Relaxed crystal structures

Sr6In2O (Fm-3m), relaxed in r2SCAN:
{"group": "Fm-3m", "cell": {"a": 10.653}, "sites": [["Sr", "24e", 0.2403, 0, 0], ["In", "8c", 0.25, 0.25, 0.25], ["O", "4a", 0, 0, 0]]}

PuAgIn (P-6m2), relaxed in r2SCAN:
{"group": "P-6m2", "cell": {"a": 5.046, "c": 3.157}, "sites": [["Pu", "1a", 0, 0, 0], ["Ag", "1d", "1/3", "2/3", 0.5], ["In", "1f", "2/3", "1/3", 0.5]]}

GdZnIn (P63/mmc), relaxed in r2SCAN:
{"group": "P6_3/mmc", "cell": {"a": 4.676, "c": 7.261}, "sites": [["Gd", "2a", 0, 0, 0], ["Zn", "2c", "1/3", "2/3", 0.25], ["In", "2d", "1/3", "2/3", 0.75]]}

EuYIn (P63/mmc), relaxed in r2SCAN:
{"group": "P6_3/mmc", "cell": {"a": 5.481, "c": 6.949}, "sites": [["Eu", "2a", 0, 0, 0], ["Y", "2c", "1/3", "2/3", 0.25], ["In", "2d", "1/3", "2/3", 0.75]]}

Gd2AgIn3 (Pmm2), relaxed in r2SCAN:
{"group": "Pmm2", "cell": {"a": 3.58, "b": 4.892, "c": 8.482}, "sites": [["Gd", "1a", 0, 0, 0], ["Gd", "1b", 0, 0.5, 0.494], ["Ag", "1c", 0.5, 0, 0.3257], ["In", "1c", 0.5, 0, 0.6523], ["In", "1d", 0.5, 0.5, 0.1726], ["In", "1d", 0.5, 0.5, 0.8322]]}

Eu2In3Al (P3m1), relaxed in r2SCAN:
{"group": "P3m1", "cell": {"a": 4.91, "c": 7.729}, "sites": [["Eu", "1a", 0, 0, 0], ["Eu", "1a", 0, 0, 0.4906], ["In", "1b", "1/3", "2/3", 0.2127], ["In", "1b", "1/3", "2/3", 0.791], ["In", "1c", "2/3", "1/3", 0.6933], ["Al", "1c", "2/3", "1/3", 0.2921]]}

EuIn2 (P63/mmc), relaxed in r2SCAN:
{"group": "P6_3/mmc", "cell": {"a": 4.989, "c": 7.838}, "sites": [["Eu", "2b", 0, 0, 0.25], ["In", "4f", "1/3", "2/3", 0.0453]]}

SrYIn (P63/mmc), relaxed in r2SCAN:
{"group": "P6_3/mmc", "cell": {"a": 5.521, "c": 7.301}, "sites": [["Sr", "2a", 0, 0, 0], ["Y", "2c", "1/3", "2/3", 0.25], ["In", "2d", "1/3", "2/3", 0.75]]}
